Relaxed crystal structures

Ca4Fe3CrO10 (P21/c), relaxed in r2SCAN+U:
{"group": "P2_1/c", "cell": {"a": 5.587, "b": 5.425, "c": 15.642, "beta": 110.85}, "sites": [["Ca", "4e", 0.0845, 0.0262, 0.6076], ["Ca", "4e", 0.3711, 0.0256, 0.8927], ["Fe", "2a", 0, 0, 0], ["Fe", "4e", 0.3164, 0.5547, 0.7516], ["Cr", "2d", 0.5, 0, 0.5], ["O", "4e", 0.0641, 0.0298, 0.1423], ["O", "4e", 0.2497, 0.7299, 0.0179], ["O", "4e", 0.2874, 0.2319, 0.0178], ["O", "4e", 0.2917, 0.0253, 0.3637], ["O", "4e", 0.3762, 0.5977, 0.2499]]}

SrBi3Fe3TiO12 (P1), relaxed in r2SCAN+U:
{"group": "P1", "cell": {"a": 5.583, "b": 5.619, "c": 7.933, "alpha": 89.39, "beta": 90.05, "gamma": 89.89}, "sites": [["Sr", "1a", -0.0006, 0.9484, 0.9803], ["Bi", "1a", 0.5018, 0.5016, 0.4999], ["Bi", "1a", -0.0046, 0.0071, 0.4973], ["Bi", "1a", 0.5146, 0.4988, 0.0049], ["Fe", "1a", 0.0057, 0.4403, 0.2158], ["Fe", "1a", 0.4965, 0.9455, 0.7232], ["Fe", "1a", 0.002, 0.4426, 0.7246], ["Ti", "1a", 0.4969, 0.9571, 0.2222], ["O", "1a", 0.0636, 0.3995, 0.4615], ["O", "1a", 0.7273, 0.1984, 0.6679], ["O", "1a", 0.1985, 0.1261, 0.726], ["O", "1a", 0.4373, 0.9033, 0.4575], ["O", "1a", 0.7695, 0.1437, 0.2353], ["O", "1a", 0.7715, 0.7031, 0.6664], ["O", "1a", 0.5522, 0.8961, 0.9653], ["O", "1a", 0.2458, 0.6882, 0.1748], ["O", "1a", 0.7125, 0.6429, 0.2309], ["O", "1a", 0.9351, 0.4403, 0.9626], ["O", "1a", 0.3, 0.6301, 0.7289], ["O", "1a", 0.2719, 0.1884, 0.1781]]}
